Relaxed point defects in Gd2Si2O7 (P21/c)

Each is one defect in a periodic cell, named by the atoms that it adds and removes. Nearby atoms may have rearranged, and its site needn't be the most stable one. Unless it was free, the lattice is the bulk crystal's, which may come from another functional.

One interstitial Co atom (CoGd16O56Si16, net moment 1 μB), relaxed in r2SCAN with the lattice free:
89
Lattice="6.6086 6.7074 -0.0042 6.579 -6.6784 -0.0051 17.1459 0.0368 -12.0357" pbc="T T T"
O 20.946 1.517 -11.704
O 27.525 1.522 -11.685
O 22.504 -0.66 -11.563
O 22.495 6.026 -11.575
O 25.009 -3.375 -11.473
O 25.064 3.266 -11.467
Si 19.457 -2.197 -11.095
Si 26.01 -2.147 -11.033
Si 21.909 -6.116 -10.729
Si 21.931 0.595 -10.74
O 18.435 -1.077 -10.51
Gd 23.009 -2.565 -10.413
Gd 22.967 4.105 -10.426
O 25.057 -1.09 -10.265
Gd 18.84 1.217 -10.25
Gd 25.428 1.19 -10.233
O 20.654 -2.668 -10.14
O 16.461 1.545 -10.06
O 23.08 1.556 -10.073
O 20.638 3.978 -10.124
O 14.35 0.113 -9.514
O 20.951 0.19 -9.521
O 17.876 -3.103 -8.6
Co 18.148 -0.961 -8.61
O 17.978 3.485 -8.585
O 22.49 -1.744 -8.071
O 18.203 -6.023 -7.966
Gd 13.44 -2.153 -7.856
O 15.702 -1.874 -7.938
O 18.212 0.786 -7.874
Gd 20.209 -2.186 -7.812
O 13.806 2.188 -7.846
O 20.458 2.269 -7.778
Gd 15.818 0.771 -7.682
Gd 22.47 0.773 -7.702
Si 17.006 3.926 -7.374
Si 16.907 -2.783 -7.32
Si 12.839 1.17 -7.047
Si 19.502 1.231 -7.003
O 13.824 -0.067 -6.611
O 20.468 -0.023 -6.59
O 16.355 2.707 -6.558
O 16.402 -4.065 -6.511
O 11.37 -1.865 -6.39
O 17.905 -1.856 -6.365
O 12.344 1.919 -5.655
O 18.939 1.948 -5.623
O 13.904 -2.6 -5.505
O 13.924 4.086 -5.476
O 9.838 0.1 -5.434
O 16.418 0.132 -5.431
Si 10.831 -1.134 -5.001
Si 17.397 -1.111 -4.977
Si 13.312 -3.826 -4.662
Si 13.314 2.84 -4.676
Gd 7.83 -0.709 -4.357
Gd 14.41 -0.696 -4.373
O 9.87 -2.192 -4.244
O 16.439 -2.174 -4.22
Gd 10.234 2.191 -4.178
Gd 16.818 2.224 -4.199
O 12.047 -0.582 -4.106
O 12.058 6.101 -4.099
O 7.874 1.879 -3.991
O 14.461 1.879 -4.007
O 12.334 -3.39 -3.451
O 12.329 3.268 -3.468
O 9.393 -0.087 -2.563
O 16.001 -0.049 -2.587
O 9.679 -3.94 -1.96
O 7.273 -1.489 -2.033
O 13.869 -1.449 -2.044
Gd 4.915 -1.16 -1.859
Gd 11.514 -1.151 -1.867
O 9.686 2.722 -1.942
O 5.293 1.143 -1.816
O 11.881 1.149 -1.802
Gd 7.305 -4.068 -1.672
Gd 7.331 2.61 -1.663
Si 8.419 -0.533 -1.35
Si 8.448 6.178 -1.37
Si 4.325 2.199 -1.065
Si 10.914 2.203 -1.046
O 5.291 -3.258 -0.613
O 5.316 3.438 -0.622
O 7.847 -5.956 -0.545
O 2.833 -1.507 -0.456
O 7.827 0.702 -0.515
O 9.396 -1.466 -0.393
